Relaxed structures: R-3m CuInO2(11-20) on P63/mmc WSe2(0001)

2 cells of CuInO2(11-20) on 7 of WSe2(0001), with [1-100] along [1-100]; the film is strained by +4.1% and −4.1% in the plane and +0.1% along its normal. The learned potential PET-MAD placed the film on the substrate, for up to three pairs of terminations. DFT then relaxed up to 6 Å on each side of the interface, with the rest of the substrate held and the rest of the film rigid, and the same atoms of each slab alone.

The interface (28 Cu, 28 In, 56 O, 56 Se and 28 W atoms), relaxed in r2SCAN+rVV10:
196
Lattice="0 5.7146 0 -11.5476 -2.8573 0 0 0 60.48" pbc="T T F"
Se -9.892 -1.912 6.756
Se -11.541 0.946 6.756
Se -8.242 0.946 6.756
Se -4.942 0.946 6.756
Se -1.643 0.946 6.756
Se -6.592 3.803 6.756
Se -3.293 3.803 6.756
W -11.544 -0.959 8.419
W -8.245 -0.959 8.419
W -4.945 -0.959 8.419
W -9.894 1.898 8.419
W -6.595 1.898 8.419
W -3.296 1.898 8.419
W -1.646 4.755 8.419
Se -9.894 -1.912 10.08
Se -11.544 0.945 10.08
Se -8.245 0.945 10.08
Se -4.945 0.945 10.08
Se -1.646 0.945 10.08
Se -6.595 3.803 10.08
Se -3.296 3.802 10.08
Se -8.248 -0.952 13.396
Se -4.949 -0.952 13.396
Se -9.898 1.905 13.396
Se -6.599 1.905 13.396
Se -3.299 1.905 13.396
Se 0 1.905 13.396
Se -1.65 4.762 13.396
W -9.898 -1.905 15.062
W -8.248 0.952 15.062
W -4.949 0.952 15.062
W -1.65 0.952 15.062
W -6.599 3.81 15.062
W -3.299 3.81 15.062
W 0 3.81 15.062
Se -8.248 -0.952 16.728
Se -4.949 -0.952 16.728
Se -9.898 1.905 16.728
Se -6.599 1.905 16.728
Se -3.299 1.905 16.728
Se 0 1.905 16.728
Se -1.65 4.762 16.728
Se -9.898 -1.905 19.937
Se -8.248 0.952 19.937
Se -4.949 0.952 19.937
Se -1.65 0.952 19.937
Se -6.599 3.81 19.937
Se -3.299 3.81 19.937
Se 0 3.81 19.937
W -8.248 -0.952 21.604
W -4.949 -0.952 21.604
W -9.898 1.905 21.604
W -6.599 1.905 21.604
W -3.299 1.905 21.604
W 0 1.905 21.604
W -1.65 4.762 21.604
Se -9.898 -1.905 23.27
Se -8.248 0.952 23.27
Se -4.949 0.952 23.27
Se -1.65 0.952 23.27
Se -6.599 3.81 23.27
Se -3.299 3.81 23.27
Se 0 3.81 23.27
Se -9.905 -0.017 26.515
Se -6.586 -0.014 26.523
Se -8.253 2.845 26.494
Se -1.656 2.85 26.548
Se -4.941 2.852 26.523
Se -0.014 5.695 26.519
Se -3.295 -0.016 26.552
W -11.544 -0.982 28.184
W -8.248 -0.974 28.166
W -4.951 -0.973 28.205
W -9.894 1.898 28.172
W -6.609 1.909 28.169
W -3.31 1.894 28.203
W -1.639 4.755 28.218
Se -9.889 -0.016 29.839
Se -6.619 0.01 29.841
Se -8.257 2.851 29.84
Se -3.305 -0.011 29.88
Se -11.515 2.838 29.856
Se -4.979 2.838 29.856
Se -1.636 2.827 29.868
O -1.321 -0.322 32.544
In -8.191 -0.008 32.533
In -2.419 1.432 32.54
O -9.288 1.742 32.528
O -3.513 3.189 32.522
O -7.105 3.949 32.513
Cu -11.076 2.125 32.596
Cu -5.312 3.574 32.602
In -8.196 2.852 34.014
In -2.423 4.287 34.017
O -9.285 -0.975 34.101
O -3.512 0.463 34.106
O -7.104 0.965 34.101
O -1.328 2.402 34.108
Cu -11.08 -0.711 34.156
Cu -5.308 0.712 34.156
In -8.194 -0.003 35.729
In -2.419 1.428 35.731
O -9.258 1.914 35.709
Cu -11.081 2.139 35.687
O -3.485 3.346 35.709
Cu -5.308 3.571 35.682
O -7.131 3.795 35.706
O -1.355 5.226 35.712
O -9.26 -0.931 37.354
Cu -11.08 -0.709 37.353
O -3.486 0.498 37.354
Cu -5.306 0.72 37.353
O -7.127 0.929 37.354
O -1.353 2.358 37.354
In -8.193 2.856 37.354
In -2.419 4.285 37.354
In -8.193 -0.001 39.005
In -2.419 1.427 39.005
O -9.26 1.927 39.005
Cu -11.08 2.148 39.003
O -3.486 3.355 39.005
Cu -5.306 3.577 39.003
O -7.127 3.787 39.005
O -1.353 5.215 39.005
O -9.26 -0.931 40.656
Cu -11.08 -0.709 40.654
O -3.486 0.498 40.656
Cu -5.306 0.72 40.654
O -7.127 0.929 40.655
O -1.353 2.358 40.655
In -8.193 2.856 40.655
In -2.419 4.285 40.655
In -8.193 -0.001 42.306
In -2.419 1.427 42.306
O -9.26 1.927 42.306
Cu -11.08 2.148 42.305
O -3.486 3.355 42.306
Cu -5.306 3.577 42.305
O -7.127 3.787 42.306
O -1.353 5.215 42.306
O -9.26 -0.931 43.957
Cu -11.08 -0.709 43.956
O -3.486 0.498 43.957
Cu -5.306 0.72 43.956
O -7.127 0.929 43.957
O -1.353 2.358 43.957
In -8.193 2.856 43.957
In -2.419 4.285 43.957
In -8.193 -0.001 45.608
In -2.419 1.427 45.608
O -9.26 1.927 45.608
Cu -11.08 2.148 45.606
O -3.486 3.355 45.608
Cu -5.306 3.577 45.606
O -7.127 3.787 45.608
O -1.353 5.215 45.608
O -9.26 -0.931 47.259
Cu -11.08 -0.709 47.257
O -3.486 0.498 47.259
Cu -5.306 0.72 47.257
O -7.127 0.929 47.258
O -1.353 2.358 47.258
In -8.193 2.856 47.258
In -2.419 4.285 47.258
In -8.193 -0.001 48.909
In -2.419 1.427 48.909
O -9.26 1.927 48.91
Cu -11.08 2.148 48.908
O -3.486 3.355 48.91
Cu -5.306 3.577 48.908
O -7.127 3.787 48.909
O -1.353 5.215 48.909
In -8.192 2.856 50.527
In -2.419 4.285 50.527
O -9.259 -0.94 50.553
Cu -11.081 -0.717 50.563
O -3.485 0.489 50.553
Cu -5.307 0.711 50.563
O -7.128 0.936 50.552
O -1.355 2.364 50.552
O -9.285 1.875 52.135
Cu -11.081 2.146 52.058
O -3.512 3.304 52.135
Cu -5.307 3.575 52.058
O -7.104 3.84 52.134
O -1.33 5.269 52.134
In -8.196 -0.001 52.274
In -2.422 1.428 52.274
Cu -11.085 -0.715 53.677
Cu -5.311 0.713 53.677
In -8.193 2.857 53.705
In -2.42 4.286 53.705
O -9.288 -1.128 53.777
O -3.514 0.301 53.777
O -7.11 1.122 53.781
O -1.336 2.55 53.781

The strained slab of R-3m CuInO2(11-20) alone (28 Cu, 28 In and 56 O atoms), relaxed in r2SCAN+rVV10:
112
Lattice="0 5.7146 0 -11.5476 -2.8573 0 0 0 34.56" pbc="T T F"
O -7.103 -1.736 6.619
O -1.329 -0.307 6.619
O -9.278 1.731 6.619
O -3.504 3.16 6.619
In -8.19 -0.002 6.72
In -2.416 1.427 6.72
Cu -11.077 2.14 6.716
Cu -5.303 3.569 6.716
In -8.189 2.855 8.139
In -2.416 4.283 8.139
O -9.279 -0.984 8.267
Cu -11.075 -0.715 8.325
O -3.505 0.444 8.267
Cu -5.301 0.713 8.325
O -7.098 0.979 8.266
O -1.324 2.408 8.266
O -9.25 1.916 9.846
Cu -11.075 2.139 9.831
O -3.477 3.345 9.846
Cu -5.301 3.568 9.831
O -7.125 3.793 9.845
O -1.352 5.222 9.845
In -8.188 -0.003 9.889
In -2.414 1.426 9.889
O -9.254 -0.932 11.501
Cu -11.074 -0.71 11.5
O -3.481 0.497 11.501
Cu -5.3 0.718 11.5
O -7.121 0.928 11.501
O -1.347 2.357 11.501
In -8.187 2.854 11.501
In -2.413 4.283 11.501
In -8.187 -0.003 13.152
In -2.413 1.426 13.152
O -9.254 1.925 13.152
Cu -11.074 2.147 13.151
O -3.481 3.354 13.152
Cu -5.3 3.576 13.151
O -7.121 3.785 13.152
O -1.347 5.214 13.152
O -9.254 -0.932 14.803
Cu -11.074 -0.71 14.801
O -3.481 0.497 14.803
Cu -5.3 0.718 14.801
O -7.121 0.928 14.803
O -1.347 2.357 14.803
In -8.187 2.854 14.803
In -2.413 4.283 14.803
In -8.187 -0.003 16.453
In -2.413 1.426 16.453
O -9.254 1.925 16.454
Cu -11.074 2.147 16.452
O -3.481 3.354 16.454
Cu -5.3 3.576 16.452
O -7.121 3.785 16.453
O -1.347 5.214 16.453
O -9.254 -0.932 18.104
Cu -11.074 -0.71 18.103
O -3.481 0.497 18.104
Cu -5.3 0.718 18.103
O -7.121 0.928 18.104
O -1.347 2.357 18.104
In -8.187 2.854 18.104
In -2.413 4.283 18.104
In -8.187 -0.003 19.755
In -2.413 1.426 19.755
O -9.254 1.925 19.755
Cu -11.074 2.147 19.754
O -3.481 3.354 19.755
Cu -5.3 3.576 19.754
O -7.121 3.785 19.755
O -1.347 5.214 19.755
O -9.254 -0.932 21.406
Cu -11.074 -0.71 21.404
O -3.481 0.497 21.406
Cu -5.3 0.718 21.404
O -7.121 0.928 21.406
O -1.347 2.357 21.406
In -8.187 2.854 21.405
In -2.413 4.283 21.405
In -8.187 -0.003 23.056
In -2.413 1.426 23.056
O -9.254 1.925 23.057
Cu -11.074 2.147 23.055
O -3.481 3.354 23.057
Cu -5.3 3.576 23.055
O -7.121 3.785 23.056
O -1.347 5.214 23.056
O -9.253 -0.941 24.7
Cu -11.075 -0.719 24.71
O -3.479 0.488 24.7
Cu -5.301 0.71 24.71
O -7.122 0.934 24.699
O -1.349 2.363 24.699
In -8.186 2.855 24.674
In -2.413 4.283 24.674
Cu -11.075 2.145 26.205
Cu -5.301 3.573 26.205
O -9.279 1.873 26.282
O -3.506 3.302 26.282
O -7.098 3.838 26.281
O -1.324 5.267 26.281
In -8.19 -0.002 26.421
In -2.416 1.427 26.421
Cu -11.079 -0.717 27.824
Cu -5.305 0.712 27.824
O -9.282 -1.129 27.924
O -3.508 0.3 27.924
O -7.104 1.12 27.928
O -1.33 2.549 27.928
In -8.187 2.856 27.852
In -2.414 4.284 27.852
